Relaxed structures: CuTi2Te4

In CuTi2Te4, one Ti atom in 8 was replaced by Sn or Hf. All runs used one cell of 28 atoms, in which the atoms and the lattice relaxed.

Sn substituting for Ti in CuTi2Te4 (I41/amd), 1 in 8, spin-polarized, relaxed in r2SCAN:
{"group": "P2/m", "cell": {"a": 8.195, "b": 7.989, "c": 11.42, "beta": 91.73}, "sites": [["Cu", "2m", 0.2626, 0, 0.8758], ["Cu", "2n", 0.2531, 0.5, 0.6316], ["Sn", "1e", 0.5, 0.5, 0], ["Te", "2m", 0.0039, 0, 0.7439], ["Te", "2m", 0.4867, 0, 0.2531], ["Te", "2n", 0.0019, 0.5, 0.2465], ["Te", "2n", 0.4722, 0.5, 0.2614], ["Te", "4o", 0.2332, 0.2496, 0.0121], ["Te", "4o", 0.248, 0.2414, 0.5015], ["Ti", "1b", 0, 0.5, 0], ["Ti", "1c", 0, 0, 0.5], ["Ti", "1g", 0.5, 0, 0.5], ["Ti", "4o", 0.2403, 0.2431, 0.2581]]}

Sn substituting for Ti in CuTi2Te4 (I41/amd), 1 in 8, spin-polarized, relaxed in PBEsol:
{"group": "P2/m", "cell": {"a": 8.109, "b": 7.849, "c": 11.225, "beta": 92.29}, "sites": [["Cu", "2m", 0.27, 0, 0.8772], ["Cu", "2n", 0.2569, 0.5, 0.6364], ["Sn", "1e", 0.5, 0.5, 0], ["Te", "2m", 0.0112, 0, 0.7446], ["Te", "2m", 0.4854, 0, 0.2538], ["Te", "2n", 0.0002, 0.5, 0.7519], ["Te", "2n", 0.4649, 0.5, 0.2632], ["Te", "4o", 0.2318, 0.247, 0.0148], ["Te", "4o", 0.2494, 0.2415, 0.5058], ["Ti", "1b", 0, 0.5, 0], ["Ti", "1c", 0, 0, 0.5], ["Ti", "1g", 0.5, 0, 0.5], ["Ti", "4o", 0.2356, 0.2396, 0.2613]]}

Hf substituting for Ti in CuTi2Te4 (I41/amd), 1 in 8, spin-polarized, relaxed in r2SCAN:
{"group": "P2/m", "cell": {"a": 8.078, "b": 8.065, "c": 11.407, "beta": 90.06}, "sites": [["Cu", "2m", 0.2512, 0, 0.8743], ["Cu", "2n", 0.2478, 0.5, 0.6265], ["Hf", "1e", 0.5, 0.5, 0], ["Te", "2m", 0.0042, 0, 0.2545], ["Te", "2m", 0.4931, 0, 0.2538], ["Te", "2n", 0.0089, 0.5, 0.2466], ["Te", "2n", 0.4886, 0.5, 0.2519], ["Te", "4o", 0.2447, 0.2528, 0.0063], ["Te", "4o", 0.2494, 0.2423, 0.499], ["Ti", "1b", 0, 0.5, 0], ["Ti", "1c", 0, 0, 0.5], ["Ti", "1g", 0.5, 0, 0.5], ["Ti", "4o", 0.248, 0.244, 0.2557]]}

Hf substituting for Ti in CuTi2Te4 (I41/amd), 1 in 8, spin-polarized, relaxed in PBEsol:
{"group": "P2/m", "cell": {"a": 7.953, "b": 7.941, "c": 11.224, "beta": 90.13}, "sites": [["Cu", "2m", 0.2513, 0, 0.8756], ["Cu", "2n", 0.248, 0.5, 0.6278], ["Hf", "1e", 0.5, 0.5, 0], ["Te", "2m", 0.0018, 0, 0.2544], ["Te", "2m", 0.4954, 0, 0.2537], ["Te", "2n", 0.0095, 0.5, 0.2474], ["Te", "2n", 0.4866, 0.5, 0.2541], ["Te", "4o", 0.2428, 0.2512, 0.0078], ["Te", "4o", 0.2495, 0.243, 0.5011], ["Ti", "1b", 0, 0.5, 0], ["Ti", "1c", 0, 0, 0.5], ["Ti", "1g", 0.5, 0, 0.5], ["Ti", "4o", 0.248, 0.2417, 0.2575]]}
